Relaxed surfaces of YSn3 (Amm2)

Miller indices refer to the conventional cell with roughly a = 4.4 Å, b = 4.5 Å, c = 22.3 Å. A slab's termination, or an adsorbate's site, needn't be the most stable one. Unless it was free, the lattice is the bulk crystal's, which may come from another functional.

A (001) slab (6 Sn and 2 Y atoms), relaxed in RPBE with the first 4 atoms held:
8
Lattice="4.5018 0 0 0 4.4912 0 0 0 23.6036" pbc="T T F"
Sn 2.251 2.246 6.442
Sn 0 0 6.479
Sn 2.251 0 8.936
Y 0 2.246 9.109
Sn 0 0 11.724
Sn 2.251 2.246 11.737
Y 2.251 0 14.2
Sn 0 2.246 14.621

A (001) slab (6 Sn and 2 Y atoms), relaxed in RPBE with the first 4 atoms held:
8
Lattice="4.5018 0 0 0 4.4912 0 0 0 23.6036" pbc="T T F"
Sn 0 2.246 6.52
Y 2.251 0 6.939
Sn 0 0 9.416
Sn 2.251 2.246 9.402
Y 0 2.246 11.958
Sn 2.251 0 12.336
Sn 0 0 14.699
Sn 2.251 2.246 14.73

A (001) slab with N added as an adsorbate (1 N, 12 Sn and 4 Y atoms), relaxed in RPBE with the first 8 atoms held:
17
Lattice="4.5018 4.4912 0 -4.5018 4.4912 0 0 0 23.6036" pbc="T T F"
Sn -2.251 2.246 6.442
Sn 2.251 2.246 6.442
Sn 0 0 6.479
Sn 0 4.491 6.479
Sn -2.251 4.491 8.936
Sn 2.251 4.491 8.936
Y 0 2.246 9.109
Y 0 6.737 9.109
Sn 2.056 2.246 11.628
Sn -2.177 2.246 11.767
Sn -0.003 4.594 11.799
Sn -0.003 8.88 11.799
Sn -0.31 2.246 14.244
Y 2.386 4.055 14.337
Y -2.116 4.928 14.337
Sn 0.597 6.737 15.064
N -1.496 6.737 15.298

A (001) slab with N added as an adsorbate (1 N, 12 Sn and 4 Y atoms), relaxed in RPBE with the first 8 atoms held:
17
Lattice="4.5018 4.4912 0 -4.5018 4.4912 0 0 0 23.6036" pbc="T T F"
Sn -2.251 2.246 6.442
Sn 2.251 2.246 6.442
Sn 0 0 6.479
Sn 0 4.491 6.479
Sn -2.251 4.491 8.936
Sn 2.251 4.491 8.936
Y 0 2.246 9.109
Y 0 6.737 9.109
Sn 4.497 4.491 11.563
Sn 2.243 2.245 11.783
Sn 0.002 4.491 11.75
Sn 2.243 6.737 11.783
Y -2.408 4.491 14.251
Y 2.462 4.491 14.254
Sn 0.03 2.352 14.722
Sn 0.03 6.63 14.722
N -4.474 4.491 15.046

A (001) slab (12 Sn and 4 Y atoms), relaxed in RPBE with the first 8 atoms held:
16
Lattice="4.5018 4.4912 0 -4.5018 4.4912 0 0 0 23.6036" pbc="T T F"
Sn -2.251 2.246 6.442
Sn 2.251 2.246 6.442
Sn 0 0 6.479
Sn 0 4.491 6.479
Sn -2.251 4.491 8.936
Sn 2.251 4.491 8.936
Y 0 2.246 9.109
Y 0 6.737 9.109
Sn -2.135 2.246 11.723
Sn 2.148 2.246 11.714
Sn 0.011 4.6 11.721
Sn 0.011 8.874 11.721
Y -2.23 4.5 14.163
Y 2.271 4.483 14.163
Sn 0.013 2.246 14.562
Sn 0.032 6.737 14.574
